Relaxed point defects in AgTeO3 (P21/c)

Each is one defect in a periodic cell, named by the atoms that it adds and removes. Nearby atoms may have rearranged, and its site needn't be the most stable one. Unless it was free, the lattice is the bulk crystal's, which may come from another functional.

Te in place of one O atom (Ag16O47Te17, charge +4), loosely relaxed in r2SCAN:
80
Lattice="6.5156 -6.9584 0.0153 6.5156 6.9584 0.0153 -0.2012 0 13.3142" pbc="T T T"
O 10.819 -2.246 0.277
O 4.223 -2.057 0.256
O 10.885 0.581 0.45
O 4.278 0.688 0.456
Ag 6.328 -2.178 0.949
Ag 6.382 4.558 0.951
Te 9.791 -0.891 1.197
Te 3.112 -0.897 1.305
Te 8.966 -4.28 1.58
O 8.447 4.464 1.637
O 7.124 -4.562 1.653
O 8.523 -2.367 1.663
O 7.006 2.363 1.802
Te 8.874 2.429 1.826
Ag 5.988 -6.249 2.129
O 8.644 0.279 2.129
Ag 6.14 0.457 2.32
O 11.099 -0.901 2.621
O 4.613 -1.102 2.671
O 8.578 -4.575 3.947
O 8.459 2.531 4
Ag 6.437 3.471 4.051
O 4.305 3.93 4.433
O 4.34 -3.158 4.53
Te 0.858 0.543 4.522
Ag 6.64 -3.368 4.555
Te 4.208 -1.155 4.727
O 4.567 1.24 4.761
O 5.992 5.956 4.849
O 6.047 -1.135 4.924
Te 10.585 -0.995 4.861
O 10.898 1.19 5.019
Te 3.347 2.53 5.379
Te 9.631 2.578 5.475
Ag 6.572 1.095 5.67
O 8.68 -2.994 6.108
O 2.214 1.134 6.194
O 8.651 4.103 6.238
O 8.584 1.299 6.448
Ag 5.976 -5.374 6.623
O 10.752 -1.306 6.842
O 4.218 -1.312 6.919
O 4.153 -4.081 7.125
O 4.227 2.869 7.077
Ag 6.307 -1.175 7.611
Te 9.614 -2.583 7.806
Te 3.123 -2.537 7.918
O 8.423 -1.25 8.348
O 6.97 -5.993 8.446
O 6.939 0.94 8.548
Ag 6.136 5.758 8.51
O 1.966 -1.182 8.574
Te 2.308 0.969 8.626
Te 8.787 1.107 8.577
O 8.584 -3.914 8.754
O 8.524 3.093 8.81
Ag 6.031 2.859 9.207
O 4.367 4.497 9.235
Ag 6.5 -3.407 9.375
O 4.383 -2.536 9.359
O 1.907 1.058 10.603
O 8.413 1.005 10.674
Ag 6.627 -0.464 10.762
O 4.183 -0.394 11.114
O 10.786 -0.39 11.177
Ag 6.742 6.493 11.242
Te 3.926 -2.384 11.431
Te 10.495 -2.389 11.392
O 4.376 2.28 11.429
O 4.364 -4.664 11.534
O 5.829 4.457 11.475
O 5.788 -2.429 11.584
Te 9.69 0.941 12.073
Te 3.205 0.954 12.069
Ag 6.488 -4.652 12.18
Ag 6.499 2.226 12.198
O 8.634 -0.587 12.832
O 1.96 -0.375 12.788
O 2.1 2.432 12.917
O 8.564 2.171 13.073

Te in place of one O atom (Ag16O47Te17, charge -2), loosely relaxed in r2SCAN:
80
Lattice="6.5156 -6.9584 0.0153 6.5156 6.9584 0.0153 -0.2012 0 13.3142" pbc="T T T"
O 10.726 -2.209 0.215
O 4.255 -2.188 0.269
O 10.789 0.547 0.483
O 4.252 0.575 0.502
Ag 6.327 4.747 0.995
Ag 6.34 -2.209 1.067
Te 3.155 -0.936 1.235
Te 9.656 -0.926 1.215
O 6.914 2.432 1.583
O 8.458 -2.266 1.791
O 8.422 4.727 1.811
O 6.991 -4.467 1.878
Te 2.325 2.407 1.934
Te 8.749 2.42 1.949
O 2.094 0.408 2.161
O 8.625 0.387 2.181
Ag 6.186 -6.515 2.513
O 10.95 -1.044 2.605
Ag 6.188 0.501 2.648
O 4.417 -1.008 2.65
O 8.18 2.441 3.843
O 8.446 -4.585 4.096
Ag 6.5 3.741 4.111
Ag 6.715 -3.131 4.32
O 4.161 3.878 4.399
O 4.419 -3.034 4.488
Te 10.544 -0.977 4.719
O 11.056 1.009 4.711
O 5.9 5.801 4.738
Te 4.129 -1.135 4.796
O 5.982 -0.944 4.796
O 4.513 1.276 4.804
Te 3.29 2.549 5.437
Te 9.7 2.479 5.429
Ag 6.687 -5.884 5.502
Ag 6.445 1.264 5.896
O 8.673 -2.984 6.272
O 8.597 4.203 6.344
O 2.356 1.209 6.463
O 8.498 1.141 6.613
O 10.73 -1.22 6.837
O 4.326 -1.336 6.918
O 4.367 3 7.044
Ag 6.613 5.396 7.042
O 4.178 -4.063 7.233
Ag 6.427 -1.302 7.551
Te 3.169 -2.565 7.913
Te 9.753 -2.517 7.859
Te 6.301 -5.795 8.354
O 8.455 -1.276 8.461
O 2.021 -1.168 8.536
Te 2.51 1.011 8.587
Te 8.751 1.069 8.575
O 6.881 0.973 8.663
O 8.857 -3.883 8.886
O 8.548 3.091 8.875
Ag 6.227 3.191 9.129
O 4.493 4.624 9.274
O 4.383 -2.433 9.394
Ag 6.696 -3.36 9.701
Ag 6.537 6.368 10.472
Ag 6.418 -0.224 10.738
O 1.891 1.032 10.685
O 8.355 1.029 10.739
O 4.15 -0.411 11.226
O 10.653 -0.4 11.226
Te 3.945 -2.428 11.44
Te 10.472 -2.388 11.436
O 4.358 -4.707 11.577
O 5.805 -2.422 11.601
O 4.322 2.26 11.602
O 5.807 4.491 11.556
Te 3.094 0.936 12.142
Te 9.602 0.953 12.14
Ag 6.391 -4.806 12.435
Ag 6.412 2.239 12.417
O 1.985 -0.556 12.878
O 8.482 -0.546 12.887
O 1.98 2.191 13.127
O 8.569 2.244 13.068

Te in place of one O atom (Ag16O47Te17, charge -4), loosely relaxed in r2SCAN:
80
Lattice="6.5156 -6.9584 0.0153 6.5156 6.9584 0.0153 -0.2012 0 13.3142" pbc="T T T"
O 4.327 -2.372 0.121
O 10.532 -2.277 0.303
O 10.725 0.517 0.45
O 4.241 0.572 0.483
Ag 6.407 -2.262 0.792
Ag 6.131 4.562 1.103
Te 3.109 -1.012 1.287
Te 9.576 -0.938 1.253
O 6.905 2.248 1.767
O 6.905 -4.442 1.873
O 8.334 -2.207 1.879
Te 2.237 2.391 1.94
Te 8.745 2.514 1.931
O 8.136 4.445 1.993
O 1.993 0.467 2.215
Ag 6.16 -6.59 2.335
O 8.671 0.398 2.255
Ag 6.299 0.253 2.42
O 10.923 -1.06 2.573
O 4.644 -1.007 2.849
O 8.384 2.5 4.041
O 8.435 -4.489 4.091
Ag 6.567 3.869 4.076
Ag 6.733 -3.012 4.425
O 4.248 3.954 4.43
O 4.218 -3.031 4.506
O 5.924 6.07 4.56
Te 4.125 -0.997 4.742
Te 10.56 -0.969 4.717
O 4.47 1.304 4.737
O 10.9 1.299 4.791
O 5.952 -0.981 5.118
Te 3.278 2.6 5.442
Te 9.688 2.582 5.447
Ag 6.599 -5.789 5.601
Ag 6.47 1.358 5.813
O 8.7 -2.925 6.229
O 8.587 4.041 6.269
O 2.289 1.28 6.444
O 8.649 1.26 6.411
O 10.9 -1.136 6.641
O 4.13 -1.266 6.959
O 4.389 2.953 6.999
Ag 6.596 5.325 6.955
O 4.181 -4.024 7.066
Ag 6.203 -1.166 7.674
Te 3.134 -2.561 7.938
Te 9.791 -2.445 7.914
O 6.881 1.18 8.442
Te 6.206 -5.936 8.46
O 1.861 -1.275 8.466
O 8.195 -1.006 8.479
Te 2.421 1.048 8.582
Te 8.736 0.957 8.559
O 8.782 -3.951 8.878
O 8.655 3.066 8.883
Ag 6.269 3.114 9.202
O 4.41 -2.422 9.311
Ag 6.606 -3.432 9.573
O 4.745 4.5 9.592
Ag 6.379 -0.245 10.675
O 1.899 1.024 10.661
O 8.31 0.993 10.659
Ag 6.619 6.326 10.751
O 4.158 -0.444 11.23
O 10.562 -0.432 11.197
Te 10.531 -2.465 11.442
Te 3.945 -2.476 11.473
O 5.826 -2.487 11.482
O 4.298 -4.756 11.552
O 4.322 2.212 11.581
O 5.811 4.524 11.954
Te 9.543 0.913 12.122
Te 3.076 0.898 12.152
Ag 6.352 -4.887 12.382
Ag 6.345 2.132 12.485
O 1.951 -0.566 12.797
O 8.375 -0.503 12.912
O 1.928 2.153 13.104
O 8.496 2.24 13.052

Te in place of one O atom (Ag16O47Te17, charge +3, atomic moments summing to 0.8 μB), loosely relaxed in r2SCAN:
80
Lattice="6.5156 -6.9584 0.0153 6.5156 6.9584 0.0153 -0.2012 0 13.3142" pbc="T T T"
O 4.225 -2.036 0.249
O 10.832 -2.245 0.261
O 10.896 0.571 0.448
O 4.293 0.708 0.432
Ag 6.406 4.569 0.928
Ag 6.335 -2.202 0.958
Te 9.805 -0.903 1.198
Te 3.108 -0.89 1.306
Te 8.985 -4.286 1.572
O 7.143 -4.579 1.654
O 8.544 -2.381 1.668
O 8.476 4.448 1.655
O 7.019 2.342 1.811
Te 8.879 2.432 1.843
Ag 6.024 -6.289 2.111
O 8.671 0.247 2.152
Ag 6.187 0.388 2.344
O 11.119 -0.927 2.618
O 4.597 -1.139 2.682
O 8.577 -4.583 3.942
O 8.459 2.507 4.023
Ag 6.435 3.499 3.986
O 4.289 3.941 4.431
Ag 6.674 -3.332 4.522
O 4.333 -3.173 4.541
Te 0.832 0.541 4.528
Te 4.207 -1.167 4.713
O 4.558 1.24 4.751
O 6.041 -1.136 4.924
Te 10.582 -0.986 4.854
O 5.99 5.945 4.86
O 10.886 1.18 5.043
Te 3.344 2.528 5.366
Te 9.627 2.575 5.492
Ag 6.567 1.119 5.666
O 8.673 -2.991 6.104
O 2.199 1.137 6.183
O 8.65 4.101 6.253
O 8.579 1.305 6.473
Ag 5.989 -5.357 6.614
O 10.739 -1.3 6.834
O 4.219 -1.315 6.934
O 4.153 -4.086 7.141
O 4.211 2.878 7.071
Ag 6.31 -1.178 7.594
Te 9.603 -2.574 7.805
Te 3.13 -2.535 7.925
O 8.414 -1.242 8.344
O 6.955 -5.989 8.453
Ag 6.168 5.704 8.472
O 1.964 -1.181 8.58
O 6.933 0.947 8.57
Te 2.293 0.976 8.633
Te 8.78 1.117 8.59
O 8.57 -3.905 8.746
O 8.525 3.1 8.822
Ag 6.029 2.867 9.235
O 4.353 4.504 9.226
Ag 6.498 -3.399 9.397
O 4.379 -2.544 9.37
O 1.909 1.081 10.591
Ag 6.591 -0.426 10.746
O 8.406 1.019 10.687
O 4.176 -0.393 11.089
O 10.767 -0.388 11.169
Ag 6.688 6.549 11.231
Te 3.92 -2.376 11.444
Te 10.488 -2.395 11.381
O 4.371 2.28 11.402
O 5.818 4.453 11.442
O 4.362 -4.666 11.542
O 5.78 -2.421 11.59
Te 9.686 0.942 12.081
Te 3.207 0.955 12.059
Ag 6.487 -4.637 12.202
Ag 6.487 2.23 12.243
O 8.635 -0.584 12.842
O 1.971 -0.369 12.758
O 2.109 2.442 12.911
O 8.578 2.176 13.088

Te in place of one O atom (Ag16O47Te17, charge +1, atomic moments summing to 0.8 μB), loosely relaxed in r2SCAN:
80
Lattice="6.5156 -6.9584 0.0153 6.5156 6.9584 0.0153 -0.2012 0 13.3142" pbc="T T T"
O 10.661 -2.267 0.249
O 4.369 -1.983 0.204
O 4.41 0.773 0.336
O 10.826 0.53 0.491
Ag 6.442 4.458 0.675
Ag 6.549 -6.741 1.094
Te 9.67 -0.932 1.195
Te 3.322 -0.782 1.261
O 7.11 -4.636 1.74
O 8.422 -2.364 1.73
Te 8.919 -4.257 1.752
Ag 5.901 -2.808 1.785
O 2.283 -2.443 1.824
O 7.095 2.495 1.809
Te 8.965 2.402 1.89
O 8.577 0.326 2.105
Ag 6.195 0.569 2.396
O 10.809 -1.104 2.677
O 4.752 -1.049 2.661
Te 7.267 5.604 3.234
O 8.547 -4.403 3.953
O 8.498 2.424 4.029
Ag 6.318 3.117 4.065
O 4.308 -3.074 4.533
Ag 6.769 -3.124 4.524
O 4.316 3.954 4.535
Te 10.514 -0.969 4.73
Te 4.19 -1.076 4.797
O 5.881 6.123 4.762
O 4.503 1.318 4.87
O 6.023 -1.018 5.019
O 10.921 1.239 4.966
Te 3.225 2.596 5.422
Te 9.7 2.587 5.489
Ag 6.399 -5.643 6.015
Ag 6.428 1.143 6.092
O 8.678 -2.843 6.18
O 8.625 4.083 6.212
O 2.129 1.352 6.394
O 8.638 1.321 6.503
O 4.182 -1.244 6.905
O 10.768 -1.227 6.863
O 4.181 -4.001 7.134
O 4.221 2.959 7.101
Ag 6.285 5.771 7.749
Ag 6.282 -1.284 7.812
Te 3.074 -2.496 7.877
Te 9.671 -2.485 7.854
O 1.867 -1.16 8.435
O 8.466 -1.16 8.431
O 6.939 -5.848 8.456
O 6.962 1.001 8.535
Te 2.28 1.15 8.538
Te 8.824 1.132 8.573
O 8.609 -3.802 8.797
O 8.531 3.12 8.812
Ag 6.097 3.031 9.068
Ag 6.157 -3.85 9.268
O 4.332 -2.408 9.297
O 4.435 4.559 9.277
O 1.872 1.141 10.63
O 8.392 1.103 10.713
Ag 6.729 -0.493 10.776
Ag 6.634 6.648 11.039
O 4.211 -0.304 11.084
O 10.712 -0.357 11.173
O 5.828 -2.433 11.416
Te 10.458 -2.384 11.381
Te 3.98 -2.256 11.435
O 4.338 2.368 11.369
O 4.383 -4.662 11.59
O 5.796 4.55 11.595
Te 3.166 1.035 12.044
Ag 6.527 2.223 12.047
Te 9.676 0.974 12.109
Ag 6.484 -4.586 12.275
O 8.544 -0.526 12.829
O 2.053 -0.399 12.767
O 2.081 2.399 12.997
O 8.592 2.226 13.118

Te in place of one O atom (Ag16O47Te17, charge -3, atomic moments summing to 0.9 μB), loosely relaxed in r2SCAN:
80
Lattice="6.5156 -6.9584 0.0153 6.5156 6.9584 0.0153 -0.2012 0 13.3142" pbc="T T T"
O 4.309 -2.358 0.137
O 10.602 -2.237 0.239
O 10.738 0.525 0.458
O 4.264 0.622 0.467
Ag 6.401 -2.261 0.819
Ag 6.157 4.578 1.003
Te 9.596 -0.936 1.245
Te 3.137 -1.019 1.281
O 8.376 -2.223 1.841
O 6.918 2.286 1.821
O 8.178 4.462 1.765
O 6.9 -4.421 1.915
Te 2.231 2.352 1.941
Te 8.77 2.51 1.896
O 1.936 0.445 2.19
O 8.679 0.4 2.232
Ag 6.31 0.29 2.447
Ag 12.666 0.35 2.359
O 10.923 -1.074 2.595
O 4.759 -1.057 2.904
O 8.405 2.546 4.041
Ag 6.531 3.832 4.026
O 8.442 -4.544 4.109
Ag 6.77 -2.973 4.28
O 4.267 -3.057 4.537
O 4.228 3.941 4.451
Te 10.524 -1 4.735
O 5.882 6.018 4.665
Te 4.204 -1.023 4.764
O 4.504 1.299 4.775
O 10.873 1.26 4.834
O 6.021 -1.012 5.197
Ag 6.607 -5.737 5.533
Te 3.275 2.569 5.456
Te 9.69 2.593 5.455
Ag 6.512 1.337 5.759
O 8.672 -2.952 6.226
O 8.605 4.072 6.271
O 8.629 1.295 6.444
O 2.3 1.247 6.464
O 10.803 -1.184 6.747
O 4.169 -1.265 7.008
O 4.364 2.965 7.034
Ag 6.59 5.399 6.99
O 4.16 -4.042 7.1
Ag 6.271 -1.227 7.716
Te 3.137 -2.549 7.937
Te 9.737 -2.47 7.899
Te 6.212 -5.912 8.419
O 1.875 -1.254 8.488
O 8.338 -1.09 8.474
O 6.893 1.084 8.491
Te 2.426 1.025 8.591
Te 8.755 1.033 8.571
O 8.762 -3.935 8.893
O 8.582 3.077 8.856
Ag 6.213 3.141 9.103
O 4.387 -2.477 9.339
O 4.589 4.55 9.412
Ag 6.61 -3.449 9.631
O 1.879 1.012 10.679
O 8.313 1.022 10.678
Ag 6.578 6.402 10.74
Ag 6.41 -0.246 10.755
O 4.157 -0.424 11.223
O 10.566 -0.418 11.192
Te 10.467 -2.439 11.414
Te 3.928 -2.45 11.473
O 5.809 -2.467 11.501
O 4.286 -4.738 11.576
O 4.279 2.256 11.557
O 5.782 4.494 11.725
Te 9.544 0.921 12.131
Te 3.074 0.912 12.161
Ag 6.327 -4.867 12.428
Ag 6.297 2.151 12.52
O 1.982 -0.584 12.834
O 8.399 -0.518 12.899
O 1.904 2.151 13.118
O 8.469 2.222 13.08

O in place of one Ag atom (Ag15O49Te16, charge +1), loosely relaxed in r2SCAN:
80
Lattice="6.5156 -6.9584 0.0153 6.5156 6.9584 0.0153 -0.2012 0 13.3142" pbc="T T T"
O 10.836 -2.172 0.235
O 4.358 -2.166 0.299
O 4.281 0.604 0.515
O 10.795 0.577 0.517
Ag 6.439 4.729 0.891
Te 9.682 -0.957 1.216
Te 3.158 -0.896 1.194
O 8.493 -2.318 1.736
O 6.991 2.54 1.827
O 8.5 4.717 1.764
O 6.964 -4.406 1.858
Te 8.831 2.32 1.925
Te 2.335 2.5 1.883
Ag 6.116 -6.465 2.07
Ag 5.953 -2.484 2.137
O 2.08 0.43 2.105
O 8.572 0.35 2.124
O 4.447 -0.98 2.648
O 10.961 -0.985 2.641
Ag 5.774 0.983 2.756
O 8.42 2.385 4.044
O 8.469 -4.601 4.058
O 6.577 -2.087 4.154
Ag 6.57 3.679 4.258
O 4.161 -3.081 4.447
O 4.266 3.831 4.487
O 5.957 -0.988 4.632
Ag 6.924 -6.075 4.748
Te 3.862 -1.186 4.84
Te 10.567 -1.057 4.784
O 10.928 1.174 4.846
O 5.914 5.896 4.828
O 4.437 1.129 4.946
Te 9.713 2.475 5.448
Te 3.204 2.526 5.459
Ag 6.372 1.313 6.097
O 8.673 -2.918 6.214
O 8.639 4.021 6.181
O 2.131 1.252 6.448
O 8.623 1.243 6.466
O 4.249 -1.345 6.787
O 10.74 -1.284 6.883
O 4.19 -4.069 7.082
O 4.219 2.887 7.114
Ag 6.327 5.774 7.574
Te 3.098 -2.592 7.853
Te 9.638 -2.546 7.868
Ag 6.181 -1.231 8.189
O 1.916 -1.213 8.323
O 8.447 -1.193 8.447
O 6.94 1.006 8.507
Te 2.274 1.109 8.531
O 6.941 -6.002 8.596
Te 8.801 1.028 8.569
O 8.555 -3.867 8.793
O 8.569 3.063 8.814
Ag 6.032 -4.037 9.176
O 4.373 -2.424 9.245
Ag 6.232 3.171 9.168
O 4.38 4.501 9.283
O 8.4 1.039 10.696
O 1.929 1.084 10.7
Ag 6.615 6.552 10.686
Ag 6.706 -0.427 11.035
O 10.73 -0.356 11.188
O 4.266 -0.359 11.253
O 5.867 -2.487 11.445
Te 10.502 -2.366 11.429
Te 4.03 -2.357 11.531
O 5.841 4.528 11.469
O 4.353 -4.659 11.597
O 4.376 2.323 11.608
Te 3.161 0.982 12.128
Te 9.662 0.952 12.128
Ag 6.525 -4.694 12.173
Ag 6.488 2.306 12.3
O 2.058 -0.554 12.812
O 8.565 -0.566 12.839
O 2.028 2.234 13.116
O 8.541 2.184 13.121

O in place of one Ag atom (Ag15O49Te16, charge -1), loosely relaxed in r2SCAN:
80
Lattice="6.5156 -6.9584 0.0153 6.5156 6.9584 0.0153 -0.2012 0 13.3142" pbc="T T T"
O 4.394 -2.183 0.215
O 10.9 -2.183 0.162
O 10.864 0.542 0.429
O 4.364 0.567 0.487
Ag 6.554 4.732 0.701
Te 9.756 -0.973 1.184
Te 3.292 -0.943 1.206
O 7.053 -4.546 1.716
O 8.601 -2.328 1.734
O 7.053 2.529 1.736
O 8.566 4.68 1.701
Te 2.394 2.427 1.877
Te 8.899 2.375 1.874
O 2.18 0.377 2.097
O 8.705 0.378 2.089
Ag 6.337 -6.727 2.209
O 11.026 -1.03 2.61
O 4.453 -1.049 2.712
Ag 6.268 -2.736 2.765
Ag 6.188 0.793 2.799
O 8.406 -4.569 4.014
O 8.425 2.44 3.982
O 6.748 -0.957 4.094
Ag 6.476 3.604 4.18
O 4.177 -3.083 4.488
O 4.201 3.846 4.468
Te 10.524 -1.071 4.732
Te 3.893 -1.126 4.791
O 5.861 5.904 4.843
Ag 6.649 -5.783 4.948
O 4.341 1.183 4.913
O 10.863 1.188 4.86
O 5.812 -1.05 5.198
Te 3.124 2.537 5.428
Te 9.661 2.518 5.437
Ag 6.324 1.291 6.025
O 8.596 -2.919 6.194
O 8.54 4.002 6.181
O 2.024 1.292 6.431
O 8.568 1.259 6.43
O 4.037 -1.262 6.841
O 10.632 -1.266 6.844
O 4.119 -4.042 7.081
O 4.157 2.902 7.077
Ag 6.288 5.82 7.403
Te 3.013 -2.567 7.841
Te 9.58 -2.549 7.842
Ag 6.075 -1.243 8.232
O 1.779 -1.256 8.385
O 8.384 -1.219 8.448
O 6.893 0.987 8.476
Te 8.751 1.019 8.514
Te 2.207 1.082 8.5
O 6.877 -5.979 8.599
O 8.538 -3.885 8.795
O 8.521 3.039 8.804
Ag 6.217 3.228 9.031
O 4.286 -2.401 9.231
O 4.352 4.497 9.232
Ag 6.114 -4.034 9.478
O 1.948 1.044 10.688
O 8.394 0.997 10.674
Ag 6.566 6.698 10.837
Ag 6.721 -0.483 11.042
O 10.725 -0.407 11.124
O 4.271 -0.397 11.214
O 5.836 -2.54 11.37
Te 10.528 -2.417 11.388
O 5.866 4.495 11.392
O 4.373 -4.712 11.521
Te 3.992 -2.37 11.503
O 4.415 2.263 11.555
Te 3.185 0.946 12.117
Te 9.679 0.919 12.083
Ag 6.501 2.234 12.316
Ag 6.419 -4.665 12.547
O 2.106 -0.566 12.835
O 8.592 -0.585 12.814
O 2.118 2.223 13.092
O 8.6 2.188 13.071

O in place of one Ag atom (Ag15O49Te16, charge -3), loosely relaxed in r2SCAN:
80
Lattice="6.5156 -6.9584 0.0153 6.5156 6.9584 0.0153 -0.2012 0 13.3142" pbc="T T T"
O 4.348 -2.155 0.146
O 10.83 -2.084 0.181
O 4.386 0.586 0.414
O 10.867 0.652 0.431
Ag 6.43 -2.135 0.997
Te 3.276 -0.891 1.137
Te 9.769 -0.82 1.23
Ag 6.305 4.896 1.419
O 7.01 2.44 1.544
O 8.522 4.747 1.645
O 7.018 -4.415 1.693
O 8.531 -2.149 1.738
Te 8.82 -4.463 1.948
Te 8.845 2.592 1.887
O 2.238 0.417 2.112
O 8.785 0.505 2.241
O 4.518 -1.081 2.555
O 11.076 -1.026 2.579
Ag 6.48 0.408 2.882
Ag 0.754 -0.046 3.743
O 8.226 2.909 3.763
Ag 6.099 3.182 3.893
O 8.334 -4.678 4.025
O 4.014 3.762 4.352
O 4.352 -3.131 4.528
Te 4.115 -1.198 4.679
Te 10.663 -1.073 4.734
O 5.95 -0.976 4.775
O 5.941 5.411 4.802
O 4.353 1.183 4.876
O 11.321 0.859 5.018
Te 9.545 2.486 5.345
Te 3.083 2.466 5.409
O 6.159 -5.898 5.558
Ag 6.394 -3.622 5.662
Ag 6.215 1.269 6.051
O 8.555 -2.965 6.183
O 8.585 4.043 6.166
O 2.129 1.214 6.5
O 8.29 1.258 6.599
O 4.214 -1.376 6.8
O 10.63 -1.272 6.823
O 4.169 2.933 7.016
Ag 6.598 6.105 6.995
O 4.067 -4.131 7.127
Ag 6.313 -1.309 7.535
Te 3.069 -2.602 7.81
Te 9.618 -2.543 7.827
O 8.348 -1.268 8.395
O 1.935 -1.225 8.389
Te 8.661 1.083 8.528
O 6.967 -6.035 8.633
Te 2.302 1.071 8.551
O 8.559 -3.894 8.749
O 6.801 0.936 8.724
Ag 6.053 -3.984 8.787
O 8.467 3.087 8.797
O 4.375 -2.5 9.221
O 4.333 4.527 9.244
Ag 6.069 3.002 9.372
O 1.91 1.13 10.698
O 8.399 1.117 10.725
Ag 6.557 6.715 10.804
Ag 6.598 -0.285 10.917
O 4.193 -0.344 11.112
O 10.686 -0.327 11.159
Te 4.032 -2.382 11.344
O 5.874 -2.413 11.419
Te 10.491 -2.314 11.436
O 5.826 4.572 11.401
O 4.434 -4.649 11.476
O 4.4 2.321 11.513
Te 3.176 1.007 12.089
Te 9.67 1.052 12.106
Ag 6.468 2.375 12.427
Ag 6.426 -4.646 12.56
O 2.074 -0.491 12.816
O 8.554 -0.414 12.904
O 8.67 2.388 13.014
O 2.143 2.271 13.102

O in place of one Ag atom (Ag15O49Te16, charge -2, atomic moments summing to 0.9 μB), loosely relaxed in r2SCAN:
80
Lattice="6.5156 -6.9584 0.0153 6.5156 6.9584 0.0153 -0.2012 0 13.3142" pbc="T T T"
O 10.842 -2.14 0.142
O 4.359 -2.155 0.187
O 4.358 0.6 0.439
O 10.882 0.601 0.424
Ag 6.425 -2.152 1.027
Ag 6.373 4.812 1.128
Te 3.274 -0.899 1.161
Te 9.793 -0.88 1.185
O 6.994 -4.423 1.709
O 8.541 -2.178 1.731
O 7.053 2.429 1.668
O 8.539 4.728 1.715
Te 8.799 -4.484 1.93
Te 8.905 2.512 1.907
O 2.215 0.41 2.109
O 8.832 0.453 2.227
O 11.102 -1.134 2.546
O 4.515 -1.033 2.59
Ag 6.573 0.275 2.912
Ag 0.777 -0.133 3.7
O 8.302 2.643 3.901
Ag 6.16 3.158 3.879
O 8.314 -4.702 4.032
O 4.008 3.755 4.317
O 4.302 -3.076 4.522
O 11.555 0.964 4.535
Te 10.665 -1.203 4.621
Te 4.088 -1.144 4.691
O 5.931 -0.955 4.804
O 5.966 5.409 4.792
O 4.341 1.206 4.886
O 6.04 -5.795 5.395
Te 3.048 2.454 5.416
Te 9.599 2.475 5.406
Ag 6.368 -3.439 5.638
Ag 6.193 1.309 6.119
O 8.54 -2.951 6.155
O 8.627 4.011 6.172
O 2.074 1.219 6.496
O 8.313 1.325 6.584
O 4.197 -1.309 6.831
O 10.641 -1.28 6.751
O 4.148 2.941 6.997
Ag 6.436 6.146 7.079
O 4.147 -4.046 7.218
Ag 6.265 -1.253 7.638
Te 3.078 -2.549 7.833
Te 9.61 -2.522 7.804
O 1.884 -1.2 8.354
O 8.362 -1.224 8.364
Te 2.267 1.074 8.546
Te 8.674 1.12 8.535
O 6.929 -5.98 8.62
O 8.559 -3.871 8.748
O 6.814 0.979 8.688
O 8.495 3.118 8.822
Ag 6.092 -3.886 8.989
O 4.337 4.562 9.209
O 4.343 -2.386 9.278
Ag 6.163 3.059 9.479
O 1.902 1.1 10.696
O 8.375 1.124 10.738
Ag 6.519 6.754 10.809
Ag 6.587 -0.278 10.934
O 10.669 -0.343 11.128
O 4.207 -0.344 11.151
Te 4.015 -2.358 11.368
O 5.861 -2.433 11.425
Te 10.477 -2.333 11.367
O 5.816 4.556 11.361
O 4.399 -4.664 11.496
O 4.383 2.314 11.536
Te 3.158 0.996 12.104
Te 9.662 1.018 12.109
Ag 6.427 2.357 12.529
Ag 6.402 -4.656 12.558
O 2.07 -0.517 12.833
O 8.557 -0.466 12.878
O 2.1 2.258 13.098
O 8.645 2.313 13.091

O in place of one Te atom (Ag16O49Te15, charge +2), loosely relaxed in r2SCAN:
80
Lattice="6.5156 -6.9584 0.0153 6.5156 6.9584 0.0153 -0.2012 0 13.3142" pbc="T T T"
O 4.296 -2.25 0.331
O 10.916 -2.166 0.311
O 4.262 0.532 0.555
O 10.793 0.592 0.564
Ag 6.526 -2.217 0.773
Te 3.18 -0.965 1.297
Te 9.744 -0.954 1.278
Ag 6.361 4.677 1.32
O 8.546 -2.313 1.8
Te 2.388 2.355 1.926
O 7.004 2.408 1.862
O 8.508 4.649 1.909
O 7.037 -4.417 2.018
Te 8.858 2.352 1.967
Ag 6.079 -6.425 2.194
O 8.631 0.342 2.217
O 2.075 0.377 2.193
Ag 6.31 0.215 2.463
O 4.425 -1.011 2.748
O 11.002 -1.003 2.721
Ag 6.56 -2.823 3.636
O 8.568 -4.512 4.104
O 8.436 2.452 4.096
Ag 6.857 4.063 4.298
O 4.23 -3.084 4.558
O 4.386 3.869 4.652
Ag 6.62 -5.568 4.844
Te 4.018 -1.102 4.864
O 5.897 -1.068 4.912
Te 10.639 -1.066 4.912
O 10.894 1.207 4.923
O 5.968 6.013 4.925
O 4.449 1.175 5.028
Ag 6.6 1.282 5.501
Te 9.718 2.543 5.531
Te 3.285 2.565 5.529
O 1.998 1.07 6.243
O 8.646 -2.967 6.264
O 8.624 4.042 6.281
O 8.608 1.277 6.494
O 10.826 -1.393 6.986
O 4.187 -1.309 6.978
O 4.179 -4.054 7.181
O 4.076 2.802 7.296
Ag 6.335 -1.029 7.378
O 1.519 1.138 7.649
O 6.78 -6.125 7.669
Ag 6.378 5.561 7.745
Te 3.08 -2.583 7.963
Te 9.557 -2.572 7.977
O 8.394 -1.059 8.21
O 1.828 -1.303 8.545
O 6.902 0.999 8.588
Te 8.774 1.055 8.607
O 8.543 3.042 8.899
O 8.398 -3.595 9.034
Ag 6.4 -3.132 9.09
Ag 5.977 2.945 9.098
O 4.371 4.521 9.349
O 4.371 -2.541 9.402
O 8.382 0.873 10.73
Ag 7.17 6.031 10.76
Ag 6.308 -0.019 10.918
O 1.727 1.008 10.858
O 4.143 -0.452 11.27
O 10.812 -0.375 11.285
Ag 6.917 -4.355 11.474
Te 10.571 -2.34 11.503
O 5.906 4.387 11.476
O 4.315 -4.668 11.613
Te 3.933 -2.524 11.564
O 5.818 -2.485 11.645
O 4.343 2.21 11.688
Te 3.075 0.9 12.189
Te 9.647 0.911 12.164
Ag 6.353 2.276 12.613
O 2.014 -0.636 12.945
O 8.586 -0.621 12.916
O 8.506 2.149 13.142
O 1.991 2.193 13.197
